Relaxed structures from a DFT study of a free-standing 0.48 nm diameter [2-1-10] nanowire of MoP (P-6m2); 4 atoms per repeat

They can include metastable forms, forms that only their symmetry keeps from distorting, and reference structures, such as a clean host or a free molecule. Many lattices were held, and may come from another functional.

A wire (2 Mo and 2 P atoms), relaxed in PBEsol:
4
Lattice="3.2359 0 0 0 14.3 0 0 -7.15 12.3842" pbc="T F F"
Mo 0.026 3.553 5.627
P 1.643 5.421 5.809
P 1.644 1.705 5.957
Mo 1.644 3.622 7.375

A wire (2 Mo and 2 P atoms), relaxed in r2SCAN:
4
Lattice="3.2359 0 0 0 14.3 0 0 -7.15 12.3842" pbc="T F F"
Mo 0 3.575 5.619
P 1.618 1.704 5.886
P 1.618 5.446 5.886
Mo 1.618 3.575 7.377
